Relaxed structures: amorphous Al43Hf30Si16Sc11 oxide

A learned potential made each cell by melting and quenching, and DFT then relaxed it at 0 K.

A cell of the glass, with its volume free (Al16Hf11O64Sc4Si6), relaxed in r2SCAN+rVV10:
101
Lattice="10.6685 0 0 0 10.6685 0 0 0 10.6685" pbc="T T T"
Sc 9.037 2.985 0.092
Al 7.397 5.508 0.104
O 9.141 5.032 0.338
O 4.722 6.389 0.341
O 2.469 1.659 0.392
O 2.054 5.824 0.647
Al 5.345 3.097 0.678
O 6.953 3.781 0.734
Al 9.972 8.493 0.712
O 0.205 9.927 0.774
O 5.967 9.306 1.054
O 10.466 2.13 1.23
Al 3.46 6.262 1.533
Al 6.953 7.787 1.472
O 10.524 7.028 1.574
O 8.454 8.819 1.569
Hf 7.697 0.018 1.906
O 7.416 6.095 1.861
O 8.161 2.115 2.209
O 3.386 7.776 2.45
O 5.287 3.067 2.454
Al 7.041 3.399 2.584
O 3.481 0.212 2.657
Hf 4.659 9.309 2.706
Al 9.974 1.778 2.866
O 3.85 5.383 3.093
Si 0.167 7.187 3.124
O 9.224 0.138 3.216
O 6.21 7.809 3.161
O 0.911 0.802 3.314
O 2.574 2.737 3.254
Si 2.499 1.158 3.542
O 0.497 8.679 3.508
O 6.314 10.538 3.467
Al 3.99 3.683 3.588
O 1.314 6.292 3.827
O 7.411 4.429 3.918
Hf 7.545 6.411 3.867
O 9.585 6.652 4.081
Al 10.637 10.175 4.087
O 10.106 2.918 4.167
Hf 3.278 6.925 4.432
O 3.993 8.879 4.661
O 7.277 1.763 4.891
Si 6.771 0.262 5.059
O 2.828 0.84 5.11
O 4.281 3.49 5.265
Al 0.595 3.343 5.384
Sc 8.281 3.3 5.489
O 7.776 9.82 5.636
O 1.806 4.616 5.681
O 7.465 7.087 5.717
Al 3.828 10.247 5.737
Hf 0.298 6.218 5.769
O 0.097 10.322 5.782
O 5.431 0.29 6.038
O 4.444 6.413 6
O 9.989 4.516 6.127
O 2.039 7.196 6.102
O 7.165 4.472 6.705
Al 8.132 8.492 6.732
O 9.359 2.164 6.814
O 9.876 7.794 6.842
O 1.161 2.502 6.885
Hf 3.245 3.427 6.889
Sc 6.221 6.258 7.086
Hf 10.476 0.639 7.39
Al 3.2 6.726 7.402
O 3.514 9.93 7.41
O 5.144 3.02 7.729
O 6.926 7.984 7.946
Sc 5.144 1.041 8.09
Hf 10.296 3.663 8.096
O 3.232 5.058 8.142
Al 6.828 3.559 8.184
O 0.329 5.801 8.197
O 8.85 10.219 8.185
Al 0.21 7.592 8.279
O 7.122 1.725 8.364
O 1.995 7.937 8.423
O 3.141 1.92 8.501
O 4.603 7.021 8.491
Si 2.64 9.449 8.701
O 1.297 10.412 8.807
O 8.505 3.791 8.899
O 6.305 10.222 9.01
Si 7.727 0.372 9.057
O 10.166 1.708 9.225
O 6.221 4.996 9.222
Al 4.445 5.41 9.534
Hf 5.653 8.396 9.579
O 0.49 3.83 9.89
O 10.21 7.666 9.857
O 3.742 9.348 9.864
Si 3.49 2.276 10.031
O 5.009 1.67 10.363
O 7.127 7.287 10.43
O 3.96 3.844 10.471
Hf 0.315 5.712 10.483
O 8.067 0.674 10.638
Hf 0.725 0.899 10.615

A cell of the glass, with its volume free (Al16Hf11O64Sc4Si6), relaxed in r2SCAN+rVV10:
101
Lattice="10.5967 0 0 0 10.5967 0 0 0 10.5967" pbc="T T T"
Hf 7.897 2.828 0.432
O 9.962 1.542 0.519
Hf 10.009 5.426 0.475
Hf 3.934 1.779 0.644
O 8.477 6.814 0.635
O 4.082 8.498 0.747
O 1.281 9.007 0.665
Hf 4.124 6.458 0.775
O 5.835 2.387 0.93
Sc 9.889 8.377 0.998
O 7.012 4.483 1.232
Al 5.665 9.093 1.296
O 1.49 2.335 1.663
O 9.443 3.915 1.72
Al 7.241 6.161 1.665
O 3.634 0.245 1.767
O 6.052 7.45 1.821
O 8.093 1.633 2.11
Al 5.576 3.798 2.074
O 0.086 6.678 2.062
Hf 2.695 9.147 2.192
O 4.806 5.382 2.326
O 2.654 7.037 2.296
O 3.96 2.876 2.535
Hf 10.092 2.269 2.565
O 6.255 10.139 2.579
O 1.649 4.714 2.724
O 9.024 9.337 2.654
Si 1.376 6.252 3
Al 7.839 0.199 3.071
Al 2.216 3.156 3.145
O 1.052 9.487 3.341
O 7.346 5.898 3.419
O 4.285 8.736 3.63
O 6.156 3.426 3.797
Hf 5.502 6.939 3.848
Si 10.158 9.686 3.839
O 9.6 0.658 3.93
O 0.884 2.362 4.102
Al 4.654 2.638 4.183
O 8.926 3.178 4.33
Al 7.603 4.372 4.34
Al 5.564 9.871 4.276
O 1.161 6.593 4.551
O 7.242 0.128 4.791
O 4.766 0.983 4.783
O 3.113 3.039 4.876
O 6.491 8.354 4.923
O 4.808 5.735 5.158
O 9.781 9.055 5.28
Hf 9.764 1.937 5.708
O 0.946 0.555 5.825
Al 1.924 2.047 5.754
O 7.53 5.145 5.903
Hf 7.841 9.366 6.194
Si 4.694 0.852 6.45
O 4.733 9.829 6.421
O 0.646 3.069 6.485
Sc 1.24 6.469 6.472
Al 4.599 6.112 6.811
O 3.152 7.146 6.793
Al 0.292 9.841 6.786
Si 8.326 5.976 6.986
O 9.288 0.164 7.055
O 3.218 1.301 7.051
O 5.932 1.651 7.092
O 9.894 5.572 7.059
O 8.249 7.601 7.083
O 8.689 2.858 7.22
O 0.698 8.183 7.292
Al 4.08 8.522 7.423
O 5.458 7.466 7.711
O 4.92 4.822 7.895
Al 7.195 2.426 8.022
O 1.813 4.918 8.021
O 6.943 9.69 7.98
Hf 10.479 3.914 8.201
O 7.48 5.77 8.405
O 1.008 10.378 8.467
Al 2.798 0.433 8.68
O 3.151 9.259 8.674
O 0.189 2.131 8.9
Sc 7.059 7.834 8.948
Si 6.088 5.029 8.971
Sc 9.682 0.468 9.204
Al 6.311 0.056 9.337
O 6.601 3.527 9.272
Hf 1.255 8.39 9.324
O 7.644 1.289 9.401
O 4.683 0.701 9.537
Si 2.371 5.033 9.565
O 9.096 4.114 9.77
O 0.12 6.788 9.824
O 9.664 9.179 9.803
O 2.412 1.626 9.914
O 2.647 6.638 9.852
O 5.78 6.171 10.11
O 1.035 4.223 10.235
O 6.59 9.306 10.431
O 3.598 4.42 10.459
Al 0.916 2.332 10.553

A cell of the glass, with its volume free (Al16Hf11O64Sc4Si6), relaxed in r2SCAN+rVV10:
101
Lattice="10.6698 0 0 0 10.6698 0 0 0 10.6698" pbc="T T T"
Sc 6.799 0.691 0.106
O 8.855 0.993 0.255
O 10.625 3.47 0.375
Al 9.92 10.336 0.662
O 5.342 4.039 1.023
O 4.684 9.465 1.01
O 3.089 6.15 1.056
O 9.586 8.634 1.142
O 8.389 3.756 1.182
Al 0.41 7.636 1.176
O 6.425 7.141 1.489
Al 3.688 4.515 1.642
O 10.36 6.117 1.624
O 7.354 10.043 1.6
Al 9.946 4.415 1.719
Hf 4.501 7.452 1.664
O 6.499 1.778 1.846
Al 6.799 3.52 1.874
O 0.077 0.341 1.979
Hf 7.848 8.175 2.206
O 2.634 3.671 2.715
O 1.107 7.931 2.815
O 2.487 0.329 2.968
O 4.567 5.589 2.957
Hf 6.815 0.407 3.285
Si 0.865 0.61 3.3
O 3.764 8.224 3.347
O 10.499 4.407 3.392
O 6.817 4.212 3.451
O 8.5 6.775 3.493
Hf 10.556 6.477 3.804
Al 2.188 8.973 3.928
O 6.839 9.022 3.897
O 0.561 1.99 4.031
Si 5.652 5.109 4.057
O 8.356 0.902 4.23
Al 3.526 0.832 4.265
Hf 1.564 3.668 4.299
O 0.756 10.08 4.406
O 5.282 1.137 4.486
O 1.514 5.813 4.789
O 6.154 6.496 4.833
Sc 5.153 8.426 4.847
O 3.064 2.303 5.127
O 9.827 8.076 5.105
O 3.481 9.91 5.062
O 5.027 4.263 5.33
Hf 8.113 7.021 5.526
O 9.462 5.591 5.694
O 1.722 8.329 5.705
Al 8.667 1.158 5.89
Al 0.131 9.315 5.944
Al 2.298 6.706 6.149
O 3.997 7.286 6.115
Hf 4.815 2.311 6.237
O 8.579 2.862 6.345
O 9.948 0.154 6.525
O 0.73 3.629 6.552
Al 9.671 4.182 6.725
O 2.871 5.132 6.705
O 5.466 9.167 6.787
Sc 5.073 5.649 6.869
O 7.956 8.579 6.948
Hf 3.385 9.257 7.009
O 7.214 0.884 7.059
O 4.172 0.642 7.181
O 7.057 6.115 7.223
Si 2.035 4.006 7.467
O 5.995 3.276 7.624
O 3.215 2.896 7.727
Al 6.822 9.901 7.71
O 1.672 10.241 7.722
O 10.484 8.465 7.781
Al 7.677 2.507 7.955
O 2.361 7.537 8.05
O 8.988 4.703 8.268
Si 8.935 8.506 8.284
Sc 10.475 0.605 8.479
O 9.373 2.232 8.692
O 4.391 5.295 8.736
Si 7.834 5.772 8.654
Hf 3.168 1.09 8.866
O 1.46 4.681 8.852
O 8.503 9.944 8.873
Al 1.223 8.772 8.96
O 8.537 7.187 9.141
O 3.437 9.721 9.256
O 1.389 1.867 9.356
O 6.033 9.812 9.391
Hf 5.326 3.714 9.678
O 6.826 5.14 9.698
Hf 2.857 6.196 9.704
O 7.179 2.517 9.755
O 4.7 1.695 9.924
O 0.347 10.003 9.973
O 4.447 7.551 10.101
Si 4.715 9.158 10.102
Al 1.435 3.409 10.168
O 1.325 7.586 10.344
Al 8.982 2.691 10.429
O 3.039 3.967 10.64

A cell of the glass, with its volume free (Al16Hf11O64Sc4Si6), relaxed in r2SCAN+rVV10:
101
Lattice="10.7556 0 0 0 10.7556 0 0 0 10.7556" pbc="T T T"
O 3.778 8.995 0.019
O 10.452 5.179 0.107
O 2.595 5.53 0.068
O 0.544 2.148 0.32
Hf 6.372 4.179 0.383
O 9.06 8.263 0.351
O 1.164 7.722 0.525
Hf 7.795 9.834 0.64
Al 1 6.035 1.048
O 1.307 10.313 1.075
O 4.245 0.672 1.234
Al 10.149 0.972 1.257
O 4.757 6.559 1.322
Al 4.89 8.326 1.331
Si 3.635 5.428 1.377
Hf 2.173 1.363 1.567
O 9.336 2.66 1.605
O 4.459 4.052 1.63
O 7.17 1.07 1.694
Sc 10.576 8.675 1.848
O 6.159 9.518 1.948
O 9.353 10.263 1.975
O 10.439 6.6 2.191
Al 5.61 0.392 2.313
Si 7.916 2.394 2.317
O 6.916 3.653 2.283
O 2.331 5.491 2.434
O 3.675 8.495 2.656
O 0.47 1.328 2.756
O 3.149 1.965 3.185
O 5.598 1.472 3.689
Sc 4.81 3.482 3.713
O 0.271 4.362 3.774
O 8.395 2.09 3.858
O 0.051 8.49 3.915
Al 1.95 4.82 4.078
Hf 10.443 6.415 4.136
Si 3.755 8.96 4.16
O 5.22 5.353 4.258
Sc 10.521 2.39 4.369
O 5.135 9.764 4.422
O 2.576 10.075 4.459
Al 2.977 1.054 4.657
Al 6.97 1.57 4.736
O 3.024 3.792 4.934
O 1.485 6.241 5.069
O 1.376 1.439 5.238
Sc 0.543 9.96 5.154
O 8.934 6.278 5.327
O 6.424 3.059 5.426
O 3.741 7.824 5.36
O 9.856 0.663 5.495
O 7.317 0.045 5.567
Al 6.114 9.467 5.809
Hf 5.313 6.269 5.909
O 3.789 1.52 6.148
O 6.697 7.836 6.053
O 0.124 3.507 6.334
Al 2.385 7.083 6.328
O 9.246 9.135 6.3
Si 8.78 10.677 6.416
O 1.261 8.602 6.561
Hf 2.008 2.819 6.692
O 3.581 5.787 6.801
Si 6.694 3.425 6.976
Hf 8.624 7.314 6.986
O 6.255 4.97 7.137
O 5.322 10.039 7.25
Al 4.701 0.943 7.49
O 8.208 3.142 7.496
Al 9.797 3.947 7.656
O 5.959 2.173 7.782
O 8.495 0.471 7.858
O 9.394 5.612 8.045
O 1.683 1.522 8.079
O 1.877 6.936 8.169
Si 0.946 8.314 8.172
O 2.447 3.932 8.445
O 10.159 7.936 8.474
O 4.803 7.401 8.602
O 7.564 7.33 8.669
Hf 3.4 5.641 8.848
O 4.167 0.478 9.095
O 10.555 3.253 9.076
O 1.591 9.421 9.099
Hf 5.099 9.346 9.248
Hf 7.675 1.592 9.309
Al 1.472 2.564 9.465
Al 6.195 6.726 9.656
O 5.168 5.173 9.762
O 6.654 10.601 9.831
Hf 9.182 6.605 9.94
O 5.879 2.409 10.345
O 8.147 3.379 10.277
Al 4.395 1.539 10.461
O 9.002 0.683 10.56
O 2.87 2.36 10.627
O 7.463 5.857 10.704
O 6.179 8.244 10.659
Al 2.043 9.134 10.741
Al 9.906 3.439 10.751

A cell of the glass, with its volume free (Al16Hf11O64Sc4Si6), relaxed in r2SCAN+rVV10:
101
Lattice="10.3889 0 0 0 10.3889 0 0 0 10.3889" pbc="T T T"
O 1.828 1.945 0.042
Hf 0.803 3.845 0
Al 9.089 9.733 0.132
O 4.686 0.63 0.193
Hf 8.094 2.703 0.293
O 5.997 2.96 0.409
Sc 3.009 6.297 0.357
O 0.451 10.059 0.393
Sc 6.004 5.167 0.508
O 1.803 7.764 0.953
Al 6.826 8.149 0.983
O 9.664 3.792 1.32
O 4.209 4.873 1.318
O 8.788 1.16 1.414
Al 8.55 5.281 1.499
O 7.153 6.524 1.532
O 8.307 8.942 1.49
Si 1.305 9.146 1.566
O 2.547 10.231 1.688
Al 2.009 1.521 1.772
O 1.752 4.444 1.812
O 3.566 2.34 1.949
O 5.63 8.976 2.041
O 7.367 4.033 2.081
Hf 4.76 0.505 2.262
O 9.698 6.219 2.453
Al 3.455 4.037 2.728
O 0.266 9.164 2.814
Al 0.767 5.372 3.005
O 1.007 1.433 3.145
O 6.173 1.481 3.122
Hf 9.449 0.858 3.274
Sc 8.83 7.956 3.256
O 2.078 6.488 3.387
O 3.941 9.811 3.72
Hf 6.888 3.244 3.842
O 4.956 4.014 3.779
Al 5.337 8.631 3.847
O 8.637 2.346 4.193
O 6.876 7.655 4.18
O 8.447 9.798 4.288
O 2.595 3.971 4.361
O 0.244 4.593 4.515
O 4.355 7.229 4.516
Sc 2.324 0.282 4.717
Si 2.698 7.069 4.719
O 7.458 5.111 4.881
O 3.815 1.697 4.977
O 9.734 7.263 5.089
O 2.029 8.497 5.196
Al 4.158 3.471 5.325
O 5.809 9.562 5.355
O 1.041 2.247 5.644
Si 1.409 3.863 5.634
Hf 6.048 6.455 5.62
O 0.319 10.359 5.571
Al 7.529 9.634 5.778
Hf 9.271 5.426 5.873
Al 10.342 8.654 6.022
O 5.862 2.643 6.053
O 2.472 6.294 6.134
O 5.04 4.858 6.339
Hf 4.957 0.763 6.356
O 3.179 10.216 6.54
Si 0.192 1.268 6.594
O 2.824 3.702 6.683
O 9.056 1.674 6.875
O 0.399 4.471 6.876
O 8.757 8.986 6.87
O 6.938 0.378 7.082
O 7.937 4.542 7.316
O 4.448 7.104 7.348
O 6.873 7.257 7.291
Hf 2.816 8.387 7.295
Al 6.354 3.722 7.456
O 0.849 8.32 7.505
Hf 3.441 5.271 7.764
O 9.377 6.461 7.802
O 0.847 0.978 7.997
Si 7.967 1.244 7.992
Al 8.312 7.913 8.251
O 4.955 9.35 8.307
O 4.272 1.515 8.36
O 7.125 2.488 8.582
Al 5.613 7.693 8.598
O 5.104 4.234 8.733
Al 9.088 4.824 8.696
O 2.312 6.83 8.805
Al 0.439 7.148 8.848
Si 4.186 0.069 9.163
O 2.7 9.788 9.186
O 9.64 3.15 9.268
O 8.468 0.541 9.361
Al 1.351 0.479 9.499
O 9.569 8.291 9.502
O 2.732 4.36 9.583
O 7.015 8.245 9.584
O 0.174 5.597 9.737
O 4.886 6.775 10
Hf 4.225 2.853 10.061
O 7.944 4.902 10.108

A cell of the glass, with its volume free (Al16Hf11O64Sc4Si6), relaxed in r2SCAN+rVV10:
101
Lattice="10.4736 0 0 0 10.4736 0 0 0 10.4736" pbc="T T T"
O 9.365 2.767 0.092
Al 1.794 10.151 0.266
O 6.296 1.859 0.537
Hf 10.058 4.617 0.509
O 3.5 2.418 0.617
O 8.042 4.814 0.639
O 8.02 8.01 0.594
Si 6.46 7.807 0.688
O 3.588 7.592 0.769
O 8.312 0.289 0.97
Al 5.012 3.284 1.002
Al 9.728 8.207 1
O 0.338 9.663 1.121
Sc 10.062 1.208 1.16
O 5.817 9.265 1.207
O 10.39 6.527 1.275
O 3.015 10.408 1.53
Al 4.118 9.062 1.59
O 4.028 4.647 1.66
O 6.084 6.537 1.694
Al 7.054 5.065 2.071
Sc 2.268 3.81 2.295
Hf 7.276 1.323 2.362
O 6.271 3.483 2.41
O 1.118 1.887 2.496
O 0.036 4.311 2.47
Hf 4.112 6.318 2.746
Al 2.595 0.999 2.945
O 9.044 2.011 2.882
O 9.223 7.808 2.876
O 2.249 5.723 3.024
Al 10.011 6.066 2.986
O 3.861 8.376 3.131
O 3.589 2.439 3.212
O 8.258 5.286 3.378
O 7.67 9.988 3.49
O 5.736 1.116 3.643
Al 10.453 2.76 3.806
Si 8.123 8.465 3.855
O 5.116 5.258 4.231
O 6.663 7.808 4.165
O 2.362 10.419 4.329
O 1.549 3.708 4.395
Hf 5.05 3.023 4.485
O 0.324 6.359 4.595
Al 3.059 8.731 4.675
Al 1.953 5.528 4.791
Si 8.208 4.533 4.875
O 3.316 6.896 5.021
O 9.532 3.675 5.065
Hf 6.23 10.131 5.059
O 0.478 1.405 5.241
O 7.022 3.409 5.184
O 9.064 8.659 5.219
O 4.562 9.147 5.47
Al 10.467 7.702 5.629
O 1.431 8.765 5.608
Hf 5.321 7.006 5.744
Si 1.234 0.037 5.847
O 7.924 5.787 5.857
O 5.605 1.324 6.039
O 3.771 2.995 5.988
O 7.927 0.4 6.139
Hf 1.748 2.836 6.28
O 2.054 5.003 6.467
O 6.791 8.506 6.506
O 2.355 0.779 6.822
Hf 7.299 2.146 6.938
Al 8.614 9.424 6.912
O 5.589 5.364 7.209
O 0.069 9.953 7.169
O 9.898 7.522 7.281
Al 7.327 5.427 7.448
O 4.61 7.754 7.543
Sc 4.276 1.256 7.563
O 0.679 3.35 7.834
O 7.961 3.895 7.945
O 5.664 2.721 8.079
Al 6.106 8.669 8.144
O 1.762 7.14 8.211
Al 0.846 8.691 8.323
Hf 1.581 5.063 8.365
Al 4.769 4.259 8.489
O 7.844 9.302 8.534
O 3.133 2.894 8.573
O 7.834 6.591 8.607
O 5.336 10.287 8.563
Si 9.361 6.982 8.741
O 7.864 1.473 8.755
O 3.504 5.446 9.013
O 10.178 5.612 9.145
Hf 3.564 7.458 9.206
O 2.256 9.263 9.322
O 10.095 8.172 9.605
O 5.736 7.723 9.693
Hf 7.463 3.186 9.797
Sc 7.035 0.067 9.888
Si 2.346 2.58 9.99
O 5.666 4.217 10.067
O 1.353 1.296 10.161
O 1.524 3.959 10.448
